Relaxed surfaces of ScMn5Ga7 (Imm2)

Miller indices refer to the conventional cell with roughly a = 5.1 Å, b = 8.6 Å, c = 8.6 Å. A slab's termination, or an adsorbate's site, needn't be the most stable one. Unless it was free, the lattice is the bulk crystal's, which may come from another functional.

A (001) slab (28 Ga, 20 Mn and 4 Sc atoms), relaxed in RPBE with the first 26 atoms held:
52
Lattice="10.2697 0 0 4.9532 8.9081 0 0 0 22.2347" pbc="T T F"
Ga 2.629 1.52 6.113
Ga 4.983 2.934 6.113
Ga 10.24 5.974 6.113
Ga 12.594 7.389 6.113
Ga 7.567 1.428 6.251
Ga 10.314 3.026 6.251
Ga 4.909 5.882 6.251
Ga 7.656 7.48 6.251
Sc 0 0 6.389
Sc 7.611 4.454 6.389
Ga 5.135 0 7.707
Ga 2.477 4.454 7.707
Mn 2.564 0.01 8.45
Mn 1.266 2.19 8.448
Mn 8.941 2.227 8.384
Mn 6.346 2.265 8.448
Mn 5.047 4.444 8.45
Mn 10.176 4.464 8.45
Mn 8.877 6.644 8.448
Mn 6.282 6.681 8.384
Mn 13.957 6.719 8.448
Mn 12.659 8.899 8.45
Ga 3.806 2.227 8.61
Ga 11.417 6.681 8.61
Ga 0 0 9.158
Ga 7.611 4.454 9.158
Sc 5.135 0 10.599
Ga 7.681 1.578 10.59
Ga 10.2 2.876 10.59
Sc 2.477 4.454 10.599
Ga 5.023 6.032 10.59
Ga 7.542 7.33 10.59
Ga 2.249 1.351 10.692
Ga 5.362 3.103 10.692
Ga 9.861 5.805 10.692
Ga 12.974 7.558 10.692
Mn 3.806 2.227 12.731
Mn 11.417 6.681 12.731
Mn 7.626 0.012 12.806
Mn 10.255 4.442 12.806
Mn 4.968 4.466 12.806
Mn 7.597 8.896 12.806
Mn 6.333 2.158 12.873
Mn 1.278 2.296 12.873
Mn 13.945 6.612 12.873
Mn 8.89 6.75 12.873
Ga 0 0 12.962
Ga 7.611 4.454 12.962
Ga 8.941 2.227 13.062
Ga 6.282 6.681 13.062
Ga 5.135 0 13.58
Ga 2.477 4.454 13.58

A (001) slab (28 Ga, 20 Mn and 4 Sc atoms), relaxed in RPBE with the first 26 atoms held:
52
Lattice="10.2697 0 0 4.9532 8.9081 0 0 0 22.2347" pbc="T T F"
Ga 5.135 0 6.142
Ga 2.477 4.454 6.142
Ga 8.941 2.227 6.731
Ga 6.282 6.681 6.731
Ga 0 0 6.759
Ga 7.611 4.454 6.759
Mn 7.628 0.008 6.916
Mn 6.332 2.155 6.864
Mn 1.279 2.299 6.864
Mn 10.253 4.446 6.916
Mn 4.97 4.462 6.916
Mn 3.674 6.609 6.864
Mn 8.891 6.753 6.864
Mn 7.595 8.9 6.916
Mn 3.806 2.227 6.976
Mn 11.417 6.681 6.976
Ga 2.297 1.367 9.032
Ga 5.315 3.087 9.032
Ga 9.908 5.821 9.032
Ga 12.926 7.542 9.032
Sc 5.135 0 9.129
Sc 2.477 4.454 9.129
Ga 7.643 1.526 9.158
Ga 10.238 2.928 9.158
Ga 4.985 5.98 9.158
Ga 7.58 7.383 9.158
Ga 0 0 10.454
Ga 7.611 4.454 10.454
Ga 3.806 2.227 11.123
Ga 11.417 6.681 11.123
Mn 7.699 0.007 11.295
Mn 1.241 2.185 11.31
Mn 8.941 2.227 11.324
Mn 6.371 2.269 11.31
Mn 10.182 4.447 11.295
Mn 5.041 4.461 11.295
Mn 8.852 6.639 11.31
Mn 6.282 6.681 11.324
Mn 13.982 6.723 11.31
Mn 7.524 8.901 11.295
Ga 5.135 0 12.036
Ga 2.477 4.454 12.036
Sc 0 0 13.267
Sc 7.611 4.454 13.267
Ga 7.6 1.441 13.491
Ga 10.282 3.013 13.491
Ga 4.941 5.895 13.491
Ga 7.623 7.467 13.491
Ga 2.63 1.513 13.616
Ga 4.982 2.941 13.616
Ga 10.241 5.967 13.616
Ga 12.593 7.395 13.616

A (001) slab with CO added as an adsorbate (1 C, 28 Ga, 20 Mn, 1 O and 4 Sc atoms, net moment 2.5 μB), relaxed in RPBE with the first 26 atoms held:
54
Lattice="4.9532 8.9081 0 -10.2697 0 0 0 0 22.2347" pbc="T T F"
Ga -7.641 1.52 6.113
Ga -5.287 2.934 6.113
Ga -0.029 5.974 6.113
Ga 2.324 7.389 6.113
Ga -2.702 1.428 6.251
Ga 0.044 3.026 6.251
Ga -5.361 5.882 6.251
Ga -2.614 7.48 6.251
Sc 0 0 6.389
Sc -2.658 4.454 6.389
Ga -5.135 0 7.707
Ga 2.477 4.454 7.707
Mn -7.706 0.01 8.45
Mn -9.004 2.19 8.448
Mn -1.329 2.227 8.384
Mn -3.924 2.265 8.448
Mn -5.222 4.444 8.45
Mn -0.094 4.464 8.45
Mn -1.393 6.644 8.448
Mn -3.987 6.681 8.384
Mn 3.688 6.719 8.448
Mn 2.389 8.899 8.45
Ga -6.464 2.227 8.61
Ga 1.147 6.681 8.61
Ga 0 0 9.158
Ga -2.658 4.454 9.158
Ga -2.59 1.556 10.6
Ga -0.075 2.88 10.594
Sc -7.782 4.466 10.581
Ga -5.256 6.045 10.605
Ga -2.739 7.321 10.587
Sc -0.194 8.904 10.591
Ga -8.015 1.361 10.682
Ga -4.903 3.104 10.686
Ga -0.422 5.805 10.69
Ga 2.677 7.556 10.723
Ga -10.241 0 12.736
Mn -6.456 2.228 12.714
Mn 1.115 6.667 12.728
Mn -0.026 4.432 12.801
Mn -5.289 4.497 12.781
Mn -2.662 8.891 12.776
Mn -3.924 2.15 12.862
Mn -8.981 2.311 12.867
Ga -2.66 4.454 12.939
Mn -6.561 6.634 12.858
Mn -1.41 6.754 12.876
Mn 2.325 8.881 12.9
Ga -1.322 2.208 13.113
Ga -4.021 6.706 13.174
Ga 2.507 4.507 13.498
Ga -5.141 0.004 13.581
C 3.34 7.169 14.541
O 3.177 7.454 15.674

A (001) slab (28 Ga, 20 Mn and 4 Sc atoms), relaxed in RPBE with the first 26 atoms held:
52
Lattice="4.9532 8.9081 0 -10.2697 0 0 0 0 22.2347" pbc="T T F"
Ga -7.641 1.52 6.113
Ga -5.287 2.934 6.113
Ga -0.029 5.974 6.113
Ga 2.324 7.389 6.113
Ga -2.702 1.428 6.251
Ga 0.044 3.026 6.251
Ga -5.361 5.882 6.251
Ga -2.614 7.48 6.251
Sc 0 0 6.389
Sc -2.658 4.454 6.389
Ga -5.135 0 7.707
Ga 2.477 4.454 7.707
Mn -7.706 0.01 8.45
Mn -9.004 2.19 8.448
Mn -1.329 2.227 8.384
Mn -3.924 2.265 8.448
Mn -5.222 4.444 8.45
Mn -0.094 4.464 8.45
Mn -1.393 6.644 8.448
Mn -3.987 6.681 8.384
Mn 3.688 6.719 8.448
Mn 2.389 8.899 8.45
Ga -6.464 2.227 8.61
Ga 1.147 6.681 8.61
Ga 0 0 9.158
Ga -2.658 4.454 9.158
Sc -5.136 0 10.599
Ga -2.588 1.577 10.593
Ga -0.071 2.877 10.593
Sc -7.792 4.454 10.599
Ga -5.246 6.031 10.594
Ga -2.73 7.332 10.594
Ga -8.021 1.35 10.693
Ga -4.908 3.104 10.693
Ga -0.409 5.804 10.693
Ga 2.704 7.559 10.693
Mn -6.463 2.227 12.731
Mn 1.148 6.682 12.732
Mn -2.642 0.012 12.809
Mn -0.014 4.443 12.808
Mn -5.301 4.466 12.81
Mn -2.671 8.898 12.808
Mn -3.936 2.158 12.876
Mn -8.99 2.297 12.875
Mn 3.675 6.612 12.874
Mn -1.379 6.752 12.874
Ga 0.001 0 12.962
Ga -2.657 4.455 12.964
Ga -1.328 2.227 13.07
Ga -3.987 6.682 13.072
Ga -5.134 0.001 13.581
Ga 2.477 4.454 13.581

A (001) slab with CO2H added as an adsorbate (1 C, 28 Ga, 1 H, 20 Mn, 2 O and 4 Sc atoms, net moment 0.5 μB), relaxed in RPBE with the first 26 atoms held:
56
Lattice="4.9532 8.9081 0 -10.2697 0 0 0 0 22.2347" pbc="T T F"
Ga -5.135 0 6.142
Ga 2.477 4.454 6.142
Ga -1.329 2.227 6.731
Ga -3.987 6.681 6.731
Ga 0 0 6.759
Ga -2.658 4.454 6.759
Mn -2.642 0.008 6.916
Mn -3.937 2.155 6.864
Mn 1.279 2.299 6.864
Mn -0.016 4.446 6.916
Mn -5.3 4.462 6.916
Mn 3.674 6.609 6.864
Mn -1.379 6.753 6.864
Mn -2.675 8.9 6.916
Mn -6.464 2.227 6.976
Mn 1.147 6.681 6.976
Ga -7.973 1.367 9.032
Ga -4.955 3.087 9.032
Ga -0.362 5.821 9.032
Ga 2.656 7.542 9.032
Sc -5.135 0 9.129
Sc 2.477 4.454 9.129
Ga -2.627 1.526 9.158
Ga -0.031 2.928 9.158
Ga -5.285 5.98 9.158
Ga -2.69 7.383 9.158
Ga -10.257 0.005 10.435
Ga -2.648 4.468 10.584
Ga 1.152 6.694 11.049
Ga -6.467 2.233 11.131
Mn -7.685 0.009 11.317
Mn -2.568 0.003 11.287
Mn -9.034 2.188 11.265
Mn -1.338 2.222 11.327
Mn -3.91 2.265 11.317
Mn -0.071 4.438 11.267
Mn -5.238 4.467 11.277
Mn 3.699 6.735 11.262
Mn -1.399 6.643 11.408
Mn -3.979 6.681 11.38
Ga -5.112 0.005 12.041
Ga 2.473 4.453 12.019
Sc -0.054 0.045 13.231
Sc -2.635 4.424 13.449
Ga -5.462 5.902 13.447
Ga -2.705 1.431 13.49
Ga 0.067 3.006 13.468
Ga 0.253 5.857 13.491
Ga -2.685 7.617 13.481
Ga -7.719 1.599 13.608
Ga -5.343 2.974 13.615
Ga 2.382 7.432 13.611
C -2.398 6.662 15.308
O -2.53 5.41 15.377
H -2.072 8.237 16.299
O -2.125 7.277 16.476

A (001) slab with CO2H added as an adsorbate (1 C, 28 Ga, 1 H, 20 Mn, 2 O and 4 Sc atoms, net moment 2.2 μB), relaxed in RPBE with the first 26 atoms held:
56
Lattice="4.9532 8.9081 0 -10.2697 0 0 0 0 22.2347" pbc="T T F"
Ga -7.641 1.52 6.113
Ga -5.287 2.934 6.113
Ga -0.029 5.974 6.113
Ga 2.324 7.389 6.113
Ga -2.702 1.428 6.251
Ga 0.044 3.026 6.251
Ga -5.361 5.882 6.251
Ga -2.614 7.48 6.251
Sc 0 0 6.389
Sc -2.658 4.454 6.389
Ga -5.135 0 7.707
Ga 2.477 4.454 7.707
Mn -7.706 0.01 8.45
Mn -9.004 2.19 8.448
Mn -1.329 2.227 8.384
Mn -3.924 2.265 8.448
Mn -5.222 4.444 8.45
Mn -0.094 4.464 8.45
Mn -1.393 6.644 8.448
Mn -3.987 6.681 8.384
Mn 3.688 6.719 8.448
Mn 2.389 8.899 8.45
Ga -6.464 2.227 8.61
Ga 1.147 6.681 8.61
Ga 0 0 9.158
Ga -2.658 4.454 9.158
Sc -5.143 0.003 10.576
Ga -2.575 1.582 10.588
Ga -0.049 2.857 10.625
Sc -7.802 4.432 10.594
Ga -5.252 6.022 10.577
Ga -2.747 7.394 10.61
Ga -4.894 3.125 10.681
Ga -0.421 5.8 10.68
Ga 2.68 7.552 10.673
Ga -8.033 1.331 10.763
Ga -5.324 8.886 12.601
Mn -6.434 2.238 12.715
Mn 1.135 6.681 12.706
Mn -2.647 0.018 12.789
Mn -0.009 4.431 12.799
Mn -5.297 4.489 12.794
Mn 3.675 6.613 12.826
Mn -1.407 6.769 12.825
Mn -3.93 2.168 12.854
Ga -2.656 4.465 12.931
Mn -2.672 8.874 12.916
Ga -1.332 2.215 13.084
Mn -8.985 2.263 13.102
Ga -4.002 6.708 13.111
Ga -5.149 0.001 13.519
Ga 2.485 4.495 13.556
C -8.129 0.508 14.745
O -8.81 1.569 14.962
H -2.348 7.968 15.617
O -2.874 8.746 15.889

A (001) slab with H added as an adsorbate (28 Ga, 1 H, 20 Mn and 4 Sc atoms, net moment 0.8 μB), relaxed in RPBE with the first 26 atoms held:
53
Lattice="4.9532 8.9081 0 -10.2697 0 0 0 0 22.2347" pbc="T T F"
Ga -7.641 1.52 6.113
Ga -5.287 2.934 6.113
Ga -0.029 5.974 6.113
Ga 2.324 7.389 6.113
Ga -2.702 1.428 6.251
Ga 0.044 3.026 6.251
Ga -5.361 5.882 6.251
Ga -2.614 7.48 6.251
Sc 0 0 6.389
Sc -2.658 4.454 6.389
Ga -5.135 0 7.707
Ga 2.477 4.454 7.707
Mn -7.706 0.01 8.45
Mn -9.004 2.19 8.448
Mn -1.329 2.227 8.384
Mn -3.924 2.265 8.448
Mn -5.222 4.444 8.45
Mn -0.094 4.464 8.45
Mn -1.393 6.644 8.448
Mn -3.987 6.681 8.384
Mn 3.688 6.719 8.448
Mn 2.389 8.899 8.45
Ga -6.464 2.227 8.61
Ga 1.147 6.681 8.61
Ga 0 0 9.158
Ga -2.658 4.454 9.158
Sc -5.133 0.001 10.589
Ga -2.58 1.578 10.592
Ga -0.059 2.875 10.598
Sc 2.473 4.45 10.595
Ga -5.247 6.029 10.591
Ga -2.734 7.356 10.599
Ga -8.006 1.348 10.695
Ga -4.905 3.1 10.698
Ga -0.417 5.8 10.694
Ga 2.697 7.553 10.685
Mn 1.136 6.677 12.718
Mn -2.661 0.011 12.792
Mn -6.461 2.237 12.77
Mn -0.033 4.437 12.817
Mn -5.305 4.472 12.805
Mn -2.695 8.893 12.831
Mn -3.935 2.16 12.884
Mn 1.258 2.287 12.863
Mn 3.66 6.604 12.864
Mn -1.402 6.749 12.866
Ga 4.926 8.895 12.856
Ga -2.667 4.455 12.96
Ga -1.329 2.216 13.093
Ga -4.002 6.691 13.09
Ga -0.187 8.892 13.55
Ga 2.453 4.458 13.554
H -7.921 1.363 13.86

A (001) slab with H added as an adsorbate (28 Ga, 1 H, 20 Mn and 4 Sc atoms, net moment 0.6 μB), relaxed in r2SCAN with the first 26 atoms held:
53
Lattice="4.869 8.9583 0 -10.2893 0 0 0 0 22.2222" pbc="T T F"
Ga -7.657 1.513 6.107
Ga -5.343 2.966 6.107
Ga -0.077 5.992 6.107
Ga 2.236 7.445 6.107
Ga -2.735 1.421 6.239
Ga 0.025 3.059 6.239
Ga -5.445 5.9 6.239
Ga -2.685 7.538 6.239
Sc 0 0 6.39
Sc -2.71 4.479 6.39
Ga -5.145 0 7.674
Ga 2.434 4.479 7.674
Mn -7.696 0.001 8.427
Mn -9.05 2.206 8.417
Mn -1.355 2.24 8.361
Mn -3.95 2.273 8.417
Mn -5.304 4.478 8.427
Mn -0.116 4.481 8.427
Mn -4.065 6.719 8.361
Mn -1.471 6.686 8.417
Mn 3.63 6.752 8.417
Mn 2.275 8.957 8.427
Ga -6.5 2.24 8.524
Ga 1.079 6.719 8.524
Ga 0 0 9.195
Ga -2.71 4.479 9.195
Sc 2.435 4.485 10.495
Sc -0.278 8.948 10.498
Ga -2.633 1.593 10.56
Ga -0.078 2.91 10.567
Ga -4.954 3.105 10.647
Ga -5.335 6.076 10.562
Ga -2.781 7.356 10.565
Ga -8.068 1.361 10.656
Ga -0.461 5.837 10.657
Ga 2.645 7.592 10.66
Mn -6.512 2.231 12.69
Mn 1.075 6.72 12.745
Mn -2.627 0.025 12.765
Mn 1.215 2.281 12.849
Mn -5.351 4.494 12.752
Ga -2.745 4.461 12.837
Mn -0.103 4.46 12.798
Mn -2.818 8.926 12.767
Mn -3.96 2.187 12.853
Ga -1.368 2.252 12.884
Mn -6.657 6.669 12.874
Ga -4.064 6.704 12.89
Mn -1.488 6.754 12.857
Ga -0.009 0 12.973
Ga -5.165 0.003 13.423
Ga -7.857 4.46 13.424
H -0.41 5.807 13.849

A (001) slab (28 Ga, 20 Mn and 4 Sc atoms), relaxed in r2SCAN with the first 26 atoms held:
52
Lattice="4.869 8.9583 0 -10.2893 0 0 0 0 22.2222" pbc="T T F"
Ga -7.657 1.513 6.107
Ga -5.343 2.966 6.107
Ga -0.077 5.992 6.107
Ga 2.236 7.445 6.107
Ga -2.735 1.421 6.239
Ga 0.025 3.059 6.239
Ga -5.445 5.9 6.239
Ga -2.685 7.538 6.239
Sc 0 0 6.39
Sc -2.71 4.479 6.39
Ga -5.145 0 7.674
Ga 2.434 4.479 7.674
Mn -7.696 0.001 8.427
Mn -9.05 2.206 8.417
Mn -1.355 2.24 8.361
Mn -3.95 2.273 8.417
Mn -5.304 4.478 8.427
Mn -0.116 4.481 8.427
Mn -4.065 6.719 8.361
Mn -1.471 6.686 8.417
Mn 3.63 6.752 8.417
Mn 2.275 8.957 8.427
Ga -6.5 2.24 8.524
Ga 1.079 6.719 8.524
Ga 0 0 9.195
Ga -2.71 4.479 9.195
Sc -5.146 0.002 10.503
Sc 2.433 4.477 10.502
Ga -2.632 1.594 10.562
Ga -0.079 2.884 10.562
Ga -5.343 6.075 10.561
Ga -2.787 7.362 10.562
Ga -8.051 1.365 10.655
Ga -4.95 3.111 10.654
Ga -0.463 5.848 10.656
Ga 2.624 7.59 10.655
Mn -6.502 2.239 12.7
Mn 1.078 6.719 12.707
Mn -2.622 0.022 12.767
Mn -5.332 4.5 12.766
Mn -0.089 4.458 12.774
Mn -2.802 8.936 12.769
Mn -3.946 2.194 12.862
Ga -1.358 2.242 12.878
Mn 1.232 2.284 12.858
Mn -6.654 6.672 12.858
Ga -4.065 6.715 12.875
Mn -1.478 6.764 12.861
Ga -0.002 -0.001 12.972
Ga -2.712 4.478 12.989
Ga -5.147 0 13.449
Ga -7.854 4.478 13.449

A (001) slab with O added as an adsorbate (28 Ga, 20 Mn, 1 O and 4 Sc atoms, net moment 0.5 μB), relaxed in RPBE with the first 26 atoms held:
53
Lattice="4.9532 8.9081 0 -10.2697 0 0 0 0 22.2347" pbc="T T F"
Ga -7.641 1.52 6.113
Ga -5.287 2.934 6.113
Ga -0.029 5.974 6.113
Ga 2.324 7.389 6.113
Ga -2.702 1.428 6.251
Ga 0.044 3.026 6.251
Ga -5.361 5.882 6.251
Ga -2.614 7.48 6.251
Sc 0 0 6.389
Sc -2.658 4.454 6.389
Ga -5.135 0 7.707
Ga 2.477 4.454 7.707
Mn -7.706 0.01 8.45
Mn -9.004 2.19 8.448
Mn -1.329 2.227 8.384
Mn -3.924 2.265 8.448
Mn -5.222 4.444 8.45
Mn -0.094 4.464 8.45
Mn -1.393 6.644 8.448
Mn -3.987 6.681 8.384
Mn 3.688 6.719 8.448
Mn 2.389 8.899 8.45
Ga -6.464 2.227 8.61
Ga 1.147 6.681 8.61
Ga 0 0 9.158
Ga -2.658 4.454 9.158
Ga -2.589 1.586 10.593
Ga -0.048 2.875 10.606
Sc 2.475 4.453 10.586
Ga -5.24 6.026 10.594
Ga -2.745 7.365 10.604
Sc -0.185 8.906 10.586
Ga -7.988 1.366 10.694
Ga -4.928 3.098 10.717
Ga -0.426 5.79 10.693
Ga 2.694 7.545 10.669
Mn 1.135 6.669 12.69
Ga 4.892 8.876 12.737
Mn -2.656 0.01 12.752
Mn -6.44 2.235 12.83
Mn -0.038 4.423 12.818
Mn -5.303 4.476 12.834
Mn 3.664 6.609 12.838
Mn -2.699 8.906 12.828
Mn -3.935 2.161 12.902
Mn 1.261 2.269 12.866
Mn -1.413 6.75 12.866
Ga -2.661 4.458 12.982
Ga -1.328 2.203 13.116
Ga -4.009 6.701 13.132
Ga 2.441 4.505 13.532
Ga -0.136 8.851 13.537
O -7.742 1.461 13.997

A (001) slab with O added as an adsorbate (28 Ga, 20 Mn, 1 O and 4 Sc atoms, net moment 1 μB), relaxed in RPBE with the first 26 atoms held:
53
Lattice="4.9532 8.9081 0 -10.2697 0 0 0 0 22.2347" pbc="T T F"
Ga -5.135 0 6.142
Ga 2.477 4.454 6.142
Ga -1.329 2.227 6.731
Ga -3.987 6.681 6.731
Ga 0 0 6.759
Ga -2.658 4.454 6.759
Mn -2.642 0.008 6.916
Mn -3.937 2.155 6.864
Mn 1.279 2.299 6.864
Mn -0.016 4.446 6.916
Mn -5.3 4.462 6.916
Mn 3.674 6.609 6.864
Mn -1.379 6.753 6.864
Mn -2.675 8.9 6.916
Mn -6.464 2.227 6.976
Mn 1.147 6.681 6.976
Ga -7.973 1.367 9.032
Ga -4.955 3.087 9.032
Ga -0.362 5.821 9.032
Ga 2.656 7.542 9.032
Sc -5.135 0 9.129
Sc 2.477 4.454 9.129
Ga -2.627 1.526 9.158
Ga -0.031 2.928 9.158
Ga -5.285 5.98 9.158
Ga -2.69 7.383 9.158
Ga -2.644 4.429 10.497
Ga -5.3 8.904 10.591
Ga -6.46 2.23 11.077
Ga 1.156 6.679 11.134
Mn -2.566 0.012 11.299
Mn -9.012 2.206 11.308
Mn -1.306 2.216 11.33
Mn -3.921 2.264 11.305
Mn -5.229 4.452 11.295
Mn -0.069 4.453 11.312
Mn -1.41 6.632 11.283
Mn -3.983 6.661 11.331
Mn 3.711 6.714 11.312
Mn -2.741 8.902 11.325
Ga -7.78 4.446 12.044
Ga -0.171 8.902 12.008
Sc -2.708 4.483 13.305
Sc -10.199 0.074 13.45
Ga -2.703 1.488 13.48
Ga -5.357 5.9 13.498
Ga -2.565 7.447 13.479
Ga -7.472 1.472 13.631
Ga -5.268 2.974 13.606
Ga -0.194 3.12 13.589
Ga -0.05 6.024 13.639
Ga 2.329 7.424 13.635
O 0.883 1.644 14.374

A (001) slab with S added as an adsorbate (28 Ga, 20 Mn, 1 S and 4 Sc atoms, net moment 0.5 μB), relaxed in r2SCAN with the first 26 atoms held:
53
Lattice="4.869 8.9583 0 -10.2893 0 0 0 0 22.2222" pbc="T T F"
Ga -5.145 0 6.261
Ga 2.434 4.479 6.261
Ga 0 0 6.764
Ga -2.71 4.479 6.764
Mn -3.945 2.192 6.888
Ga -1.355 2.24 6.927
Mn 1.235 2.287 6.888
Mn -6.655 6.671 6.888
Ga -4.065 6.719 6.927
Mn -1.475 6.766 6.888
Mn -2.618 0.016 6.961
Mn -6.5 2.24 7.004
Mn -5.328 4.495 6.961
Mn -0.092 4.463 6.961
Mn 1.079 6.719 7.004
Mn -2.802 8.943 6.961
Ga -7.991 1.387 9.09
Ga -5.008 3.093 9.09
Ga -0.412 5.866 9.09
Ga 2.571 7.572 9.09
Sc -5.145 0 9.195
Ga -2.672 1.537 9.184
Ga -0.038 2.942 9.184
Sc 2.434 4.479 9.195
Ga -5.382 6.016 9.184
Ga -2.749 7.421 9.184
Ga -2.696 4.455 10.515
Ga -10.27 0.014 10.589
Ga -6.506 2.245 11.136
Ga 1.092 6.72 11.134
Mn -2.592 0.016 11.349
Mn -3.957 2.26 11.311
Mn -5.308 4.47 11.277
Mn -0.079 4.486 11.34
Mn -1.473 6.669 11.276
Mn 3.645 6.749 11.335
Mn -2.82 8.946 11.311
Mn -9.048 2.226 11.428
Mn -1.344 2.238 11.362
Mn -4.059 6.701 11.421
Ga -0.255 8.923 12.041
Ga -7.835 4.5 12.071
Sc -2.805 4.575 13.337
Sc -5.41 8.829 13.429
Ga -2.736 1.539 13.499
Ga -5.564 5.792 13.504
Ga -2.485 7.557 13.483
Ga -5.287 2.949 13.593
Ga -0.326 3.214 13.608
Ga -0.119 6.067 13.609
Ga 2.189 7.404 13.625
Ga -7.32 1.34 13.654
S 0.938 1.726 14.865

A (001) slab with S added as an adsorbate (28 Ga, 20 Mn, 1 S and 4 Sc atoms, net moment 0.8 μB), relaxed in r2SCAN with the first 26 atoms held:
53
Lattice="4.869 8.9583 0 -10.2893 0 0 0 0 22.2222" pbc="T T F"
Ga -7.657 1.513 6.107
Ga -5.343 2.966 6.107
Ga -0.077 5.992 6.107
Ga 2.236 7.445 6.107
Ga -2.735 1.421 6.239
Ga 0.025 3.059 6.239
Ga -5.445 5.9 6.239
Ga -2.685 7.538 6.239
Sc 0 0 6.39
Sc -2.71 4.479 6.39
Ga -5.145 0 7.674
Ga 2.434 4.479 7.674
Mn -7.696 0.001 8.427
Mn -9.05 2.206 8.417
Mn -1.355 2.24 8.361
Mn -3.95 2.273 8.417
Mn -5.304 4.478 8.427
Mn -0.116 4.481 8.427
Mn -4.065 6.719 8.361
Mn -1.471 6.686 8.417
Mn 3.63 6.752 8.417
Mn 2.275 8.957 8.427
Ga -6.5 2.24 8.524
Ga 1.079 6.719 8.524
Ga 0 0 9.195
Ga -2.71 4.479 9.195
Sc -5.131 0.009 10.48
Sc -7.85 4.476 10.484
Ga -2.656 1.616 10.572
Ga -0.068 2.869 10.561
Ga -0.462 5.861 10.646
Ga -5.331 6.021 10.572
Ga -2.782 7.375 10.561
Ga -8.032 1.375 10.677
Ga -5.001 3.082 10.671
Ga 2.645 7.596 10.655
Mn -0.083 4.456 12.733
Mn 1.081 6.726 12.687
Mn -2.599 0.031 12.769
Mn -6.526 2.224 12.809
Mn -3.916 2.189 12.84
Mn -5.318 4.508 12.789
Ga -2.675 4.488 12.751
Mn -6.639 6.674 12.843
Mn -2.811 8.922 12.784
Ga -1.354 2.25 12.872
Mn 1.223 2.274 12.893
Ga -4.058 6.699 12.882
Mn -1.476 6.752 12.858
Ga -5.422 8.948 13.002
Ga 2.4 4.509 13.372
Ga -0.263 8.929 13.359
S -5.186 3.041 14.51

A (001) slab (28 Ga, 20 Mn and 4 Sc atoms), relaxed in r2SCAN with the first 26 atoms held:
52
Lattice="4.869 8.9583 0 -10.2893 0 0 0 0 22.2222" pbc="T T F"
Ga -5.145 0 6.261
Ga 2.434 4.479 6.261
Ga 0 0 6.764
Ga -2.71 4.479 6.764
Mn -3.945 2.192 6.888
Ga -1.355 2.24 6.927
Mn 1.235 2.287 6.888
Mn -6.655 6.671 6.888
Ga -4.065 6.719 6.927
Mn -1.475 6.766 6.888
Mn -2.618 0.016 6.961
Mn -6.5 2.24 7.004
Mn -5.328 4.495 6.961
Mn -0.092 4.463 6.961
Mn 1.079 6.719 7.004
Mn -2.802 8.943 6.961
Ga -7.991 1.387 9.09
Ga -5.008 3.093 9.09
Ga -0.412 5.866 9.09
Ga 2.571 7.572 9.09
Sc -5.145 0 9.195
Ga -2.672 1.537 9.184
Ga -0.038 2.942 9.184
Sc 2.434 4.479 9.195
Ga -5.382 6.016 9.184
Ga -2.749 7.421 9.184
Ga -2.717 4.487 10.482
Ga -5.419 8.955 10.483
Ga -6.499 2.24 11.131
Ga 1.081 6.719 11.14
Mn -2.609 0.007 11.313
Mn -5.321 4.488 11.306
Mn -0.104 4.478 11.315
Mn -1.479 6.687 11.343
Mn 3.637 6.754 11.345
Mn -2.814 8.952 11.3
Mn -9.059 2.21 11.361
Mn -1.356 2.242 11.363
Mn -3.942 2.274 11.356
Mn -4.067 6.72 11.368
Ga -5.15 0.002 12.068
Ga 2.436 4.482 12.066
Sc -10.285 -0.001 13.312
Sc -2.71 4.489 13.312
Ga -2.696 1.43 13.511
Ga -0.014 3.056 13.511
Ga -5.435 5.905 13.502
Ga -2.697 7.54 13.501
Ga -7.62 1.503 13.585
Ga -5.367 2.973 13.593
Ga -0.049 5.98 13.6
Ga 2.207 7.465 13.601

A (001) slab with Cl added as an adsorbate (1 Cl, 28 Ga, 20 Mn and 4 Sc atoms), relaxed in r2SCAN with the first 26 atoms held:
53
Lattice="4.869 8.9583 0 -10.2893 0 0 0 0 22.2222" pbc="T T F"
Ga -5.145 0 6.261
Ga 2.434 4.479 6.261
Ga 0 0 6.764
Ga -2.71 4.479 6.764
Mn -3.945 2.192 6.888
Ga -1.355 2.24 6.927
Mn 1.235 2.287 6.888
Mn -6.655 6.671 6.888
Ga -4.065 6.719 6.927
Mn -1.475 6.766 6.888
Mn -2.618 0.016 6.961
Mn -6.5 2.24 7.004
Mn -5.328 4.495 6.961
Mn -0.092 4.463 6.961
Mn 1.079 6.719 7.004
Mn -2.802 8.943 6.961
Ga -7.991 1.387 9.09
Ga -5.008 3.093 9.09
Ga -0.412 5.866 9.09
Ga 2.571 7.572 9.09
Sc -5.145 0 9.195
Ga -2.672 1.537 9.184
Ga -0.038 2.942 9.184
Sc 2.434 4.479 9.195
Ga -5.382 6.016 9.184
Ga -2.749 7.421 9.184
Ga -2.711 4.479 10.485
Ga -10.288 0 10.659
Ga -6.505 2.239 11.103
Ga 1.087 6.718 11.106
Mn -2.608 0.013 11.324
Mn -3.952 2.275 11.3
Mn -5.314 4.466 11.272
Mn -0.107 4.492 11.271
Mn -1.468 6.682 11.299
Mn -2.81 8.944 11.327
Mn -9.059 2.22 11.418
Mn -1.363 2.251 11.38
Mn -4.056 6.706 11.388
Mn 3.641 6.739 11.415
Ga -5.143 0 12.059
Ga 2.434 4.48 12.059
Sc -2.712 4.481 13.331
Ga -2.816 1.47 13.497
Ga -0.036 3.161 13.492
Ga -5.395 5.791 13.494
Ga -2.59 7.491 13.497
Ga -7.464 1.487 13.564
Ga -5.286 2.969 13.596
Ga -0.129 5.979 13.596
Ga 2.045 7.469 13.569
Sc -5.42 8.954 13.597
Cl -5.408 8.949 15.896
